Relaxed structures: P63/mmc TaS2(0001) on P63/mmc Al5C3N(0001)

1 cell of TaS2(0001) on 1 of Al5C3N(0001), with [2-1-10] along [11-20]; the film is strained by +0.0% and +0.0% in the plane and +0.0% along its normal. The learned potential PET-MAD placed the film on the substrate, for up to three pairs of terminations. DFT then relaxed up to 6 Å on each side of the interface, with the rest of the substrate held and the rest of the film rigid, and the same atoms of each slab alone.

The interface (10 Al, 6 C, 2 N, 4 S and 2 Ta atoms), relaxed in r2SCAN+rVV10:
24
Lattice="3.3223 0 0 -1.6611 2.8772 0 0 0 44.8" pbc="T T F"
N -1.659 2.874 7.103
Al 1.663 0.956 7.242
Al 1.663 2.873 9.133
C 1.663 0.955 9.454
Al 1.661 0.959 11.365
C 0 0 12.355
Al 0 1.918 13.347
C 0 1.918 15.262
Al 0 0 15.554
N 0 0 17.545
Al 0 1.918 17.545
Al 0 0 19.535
C 0 1.918 19.827
Al -0.001 1.919 21.75
C 3.321 0.001 22.728
Al 1.66 0.96 23.741
C 1.66 0.959 25.672
Al -1.658 2.875 26.122
S 3.316 0.001 28.599
Ta -0.005 1.918 30.16
S 3.316 0.001 31.688
S 1.645 0.969 34.638
Ta -0.018 1.925 36.184
S 1.641 0.964 37.743

The strained slab of P63/mmc TaS2(0001) alone (4 S and 2 Ta atoms), relaxed in r2SCAN+rVV10:
6
Lattice="3.3223 0 0 -1.6611 2.8772 0 0 0 22.4" pbc="T T F"
S 0.001 0.005 6.607
Ta 0.012 1.917 8.165
S 0.001 0.006 9.714
S 1.651 0.964 12.684
Ta -0.012 1.92 14.229
S 1.647 0.959 15.789

The interface (10 Al, 6 C, 2 N, 4 S and 2 Ta atoms), relaxed in r2SCAN+rVV10:
24
Lattice="3.3223 0 0 -1.6611 2.8772 0 0 0 44.8" pbc="T T F"
Al 1.66 2.876 7.1
C -0.001 1.917 7.343
Al 0.003 1.916 9.285
C -1.66 2.875 10.292
Al 1.661 0.958 11.277
C 1.661 0.959 13.19
Al 0 0 13.482
N 0 0 15.473
Al 1.661 0.959 15.473
Al 0 0 17.463
C 1.661 0.959 17.755
Al 1.661 0.959 19.671
C 0 0 20.662
Al 0 1.918 21.663
C 0 1.918 23.581
Al 0 0.001 24.02
N -1.661 2.877 25.978
Al 0 1.918 26.119
S -0.001 1.92 28.641
Ta 1.662 0.96 30.2
S -0.002 1.921 31.729
S 3.315 0.01 34.67
Ta 1.652 0.966 36.215
S 3.311 0.005 37.775
